Relaxed surfaces of N2B2Se (P21)

Miller indices refer to the conventional cell with roughly a = 5.0 Å, b = 4.3 Å, c = 19.2 Å, beta = 91.0°. A slab's termination, or an adsorbate's site, needn't be the most stable one. Unless it was free, the lattice is the bulk crystal's, which may come from another functional.

A (001) slab (12 B, 12 N and 6 Se atoms), relaxed in r2SCAN with the first 9 atoms held:
30
Lattice="4.3319 0 0 0 4.9991 0 0 0 29.8749" pbc="T T F"
N 0.718 0.624 13.844
B 2.163 0.624 13.841
N 2.884 1.874 13.842
B 4.327 1.875 13.842
N 0.718 3.124 13.837
B 2.162 3.124 13.839
N 2.884 4.374 13.841
B 4.327 4.373 13.841
Se 0.942 1.545 17.248
N 0.715 0.626 6.954
B 2.159 0.625 6.956
N 2.881 1.875 6.954
B 4.325 1.875 6.956
N 0.715 3.125 6.954
B 2.159 3.125 6.956
N 2.881 4.375 6.954
B 4.325 4.375 6.955
B 0.71 0.625 10.398
N 2.154 0.625 10.399
B 2.876 1.875 10.398
N 4.32 1.875 10.398
B 0.71 3.124 10.399
N 2.154 3.124 10.398
B 2.876 4.374 10.399
N 4.32 4.374 10.398
Se 3.848 4.845 18.065
Se 0.963 3.174 18.961
Se 3.129 1.441 21.179
Se 1.68 4.765 22.059
Se 3.107 3.073 22.888

A (001) slab (12 B, 12 N and 6 Se atoms), relaxed in r2SCAN:
30
Lattice="4.3319 0 0 0 4.9991 0 0 0 31.0304" pbc="T T F"
Se 3.081 1.835 6.962
Se 1.663 0.151 7.834
Se 3.085 3.453 8.67
N 0.727 0.622 12.071
B 2.171 0.623 12.071
B 0.005 1.872 12.073
N 2.893 1.872 12.076
N 0.727 3.122 12.07
B 2.171 3.121 12.07
B 0.006 4.372 12.071
N 2.893 4.372 12.068
B 0.72 0.625 15.515
N 2.164 0.625 15.515
B 2.886 1.875 15.515
N 4.33 1.875 15.515
B 0.72 3.124 15.515
N 2.164 3.124 15.515
B 2.886 4.374 15.515
N 4.33 4.374 15.515
N 0.727 0.627 18.963
B 2.172 0.627 18.959
B 0.005 1.878 18.961
N 2.893 1.877 18.96
N 0.727 3.127 18.954
B 2.171 3.127 18.957
B 0.005 4.376 18.96
N 2.893 4.377 18.959
Se 0.919 1.546 22.36
Se 3.829 4.849 23.196
Se 0.915 3.164 24.068
